Relaxed surfaces of HZr2Se (P4/nmm)

Miller indices refer to the conventional cell with roughly a = 3.5 Å, c = 10.8 Å. A slab's termination, or an adsorbate's site, needn't be the most stable one. Unless it was free, the lattice is the bulk crystal's, which may come from another functional.

A (001) slab (4 H, 4 Se and 8 Zr atoms), relaxed in r2SCAN+rVV10:
16
Lattice="3.6669 0 0 0 3.6669 0 0 0 32.3508" pbc="T T F"
Se 0.917 0.917 7.479
Zr 2.75 2.75 8.43
Zr 0.917 0.917 10.346
H 2.75 0.917 11.266
H 0.917 2.75 11.266
Zr 2.75 2.75 12.17
Zr 0.917 0.917 14.137
Se 2.75 2.75 15.011
Se 0.917 0.917 17.34
Zr 2.75 2.75 18.213
Zr 0.917 0.917 20.181
H 2.75 0.917 21.085
H 0.917 2.75 21.085
Zr 2.75 2.75 22.005
Zr 0.917 0.917 23.921
Se 2.75 2.75 24.872
